Relaxed structures from a DFT study of interstitial F next to interstitial H in ZrO2 (P21/c)

They can include metastable forms, forms that only their symmetry keeps from distorting, and reference structures, such as a clean host or a free molecule. Many lattices were held, and may come from another functional. Learned potentials proposed many of the starting structures, and made any amorphous part.

A supercell with the defect (1 F, 1 H, 96 O and 48 Zr atoms, charge -1, net moment 1 μB), relaxed in HSE06:
146
Lattice="-4.2917 -10.4497 -5.2508 4.2917 -10.4497 5.2508 -11.1685 5.2249 5.2802" pbc="T T T"
Zr -3.375 -10.238 -3.713
O -4.953 -9.112 -2.732
O -4.492 -11.779 -2.501
O -4.501 -6.57 -2.495
O -7.768 -9.489 -1.889
O -2.62 -14.753 -1.84
O -2.603 -9.553 -1.835
O -2.619 -4.323 -1.818
Zr -6.082 -10.617 -1.527
Zr -6.061 -5.445 -1.521
Zr -3.83 -13.272 -1.087
Zr -3.796 -8.054 -1.094
Zr -8.977 -8.034 -1.086
O -2.105 -17.382 -0.789
O -2.104 -12.163 -0.788
O -12.405 -6.93 -0.774
O -7.251 -6.935 -0.781
O -2.092 -6.941 -0.778
O -0.218 -19.617 -0.111
O -5.372 -14.446 -0.113
O -0.212 -14.396 -0.143
O -10.522 -9.182 -0.134
O -0.225 -9.186 -0.128
O -5.327 -9.145 -0.126
O -10.536 -3.944 -0.113
O -5.371 -3.95 -0.133
O -0.223 -3.934 -0.116
O -4.914 -11.745 0.133
O -10.085 -6.476 0.139
O -4.919 -6.486 0.123
F -7.287 -10.804 0.197
O -3.039 -13.967 0.793
O -3.024 -8.747 0.799
O -13.343 -3.542 0.83
O -8.203 -3.507 0.792
O -3.048 -3.485 0.81
O -8.279 -8.613 0.866
Zr -1.345 -18.06 1.104
Zr -6.547 -12.804 1.111
Zr -1.331 -12.842 1.089
Zr -11.614 -7.636 1.12
Zr -6.496 -7.61 1.122
Zr -1.317 -7.63 1.096
Zr -6.488 -2.382 1.105
Zr -1.331 -2.361 1.089
Zr -11.65 -2.395 1.171
Zr 0.916 -15.457 1.53
Zr -4.256 -15.445 1.522
Zr -9.299 -10.272 1.541
Zr -4.252 -10.23 1.52
Zr 0.917 -10.228 1.52
Zr -4.222 -5.018 1.518
Zr 0.906 -4.986 1.531
Zr -4.258 0.23 1.515
Zr -9.378 -5 1.55
O -2.541 -16.569 1.839
O -2.537 -11.356 1.835
O -7.668 -6.099 1.849
O -2.511 -6.14 1.81
O -2.512 -0.832 1.793
O -12.832 -6.145 1.865
O -7.7 -0.905 1.853
O -7.892 -11.691 2.202
O -5.824 -14.29 2.489
O -0.65 -14.335 2.492
O -10.915 -9.139 2.497
O -5.835 -9.13 2.502
O -0.652 -9.118 2.507
O -10.955 -3.903 2.536
O -5.852 -3.902 2.472
O -0.678 -3.862 2.511
O -5.821 1.351 2.503
O -0.202 -11.798 2.742
O -5.337 -6.594 2.746
O -5.365 -1.346 2.745
O -5.365 -16.996 2.766
O -10.555 -11.798 2.798
O -5.379 -11.768 2.752
O -10.498 -6.586 2.769
O -0.191 -6.576 2.751
O -10.509 -1.347 2.787
O -3.492 -14.776 3.42
O -8.615 -14.739 3.422
O -8.587 -9.551 3.42
O -3.489 -9.564 3.418
O 1.678 -9.561 3.422
O -3.469 -4.423 3.392
O -8.625 -4.315 3.44
O -8.628 0.901 3.437
H -2.456 -2.947 3.615
Zr -6.931 -15.881 3.744
Zr -12.08 -10.66 3.747
Zr -1.771 -10.673 3.719
Zr -12.065 -5.459 3.748
Zr -1.768 -5.498 3.728
Zr -6.909 -0.226 3.747
Zr -6.932 -10.728 3.8
Zr -6.878 -5.434 3.75
Zr -12.071 -0.218 3.774
Zr 0.48 -13.277 4.149
O -2.731 -2.147 4.092
Zr -9.818 -13.267 4.194
Zr -4.678 -13.283 4.157
Zr -9.798 -8.073 4.155
Zr -4.688 -8.077 4.159
Zr 0.484 -8.064 4.154
Zr -4.824 -2.959 4.164
Zr -9.811 -2.839 4.187
Zr -9.819 2.393 4.174
O 2.199 -12.165 4.447
O -2.973 -12.159 4.465
O -8.098 -6.955 4.481
O -2.958 -6.986 4.462
O -8.113 -1.705 4.49
O -8.184 -12.097 4.667
O -1.09 -9.19 5.128
O -6.236 -9.192 5.165
O -6.421 -3.955 5.237
O -10.953 -11.711 5.423
O -5.785 -11.737 5.407
O -0.632 -11.72 5.363
O -10.929 -6.497 5.394
O -5.767 -6.52 5.399
O -0.634 -6.52 5.39
O -10.938 -1.251 5.405
O -5.779 -1.273 5.402
O -10.93 3.967 5.394
O 1.241 -8.725 6.027
O -3.931 -3.521 5.993
O -9.048 -8.756 6.062
O -3.909 -8.746 6.058
O -9.102 -3.473 6.1
O -9.05 1.718 6.059
Zr -7.347 -7.613 6.371
Zr -2.211 -7.618 6.367
Zr -7.35 -2.376 6.4
Zr -5.104 -10.229 6.808
Zr -5.122 -4.999 6.788
O -8.543 -6.118 7.108
O -3.401 -6.114 7.096
O -8.577 -0.878 7.117
O -8.567 -11.365 7.18
O -6.672 -9.107 7.787
O -6.671 -3.883 7.813
O -6.21 -6.563 8.021
Zr -7.771 -5.431 9.002
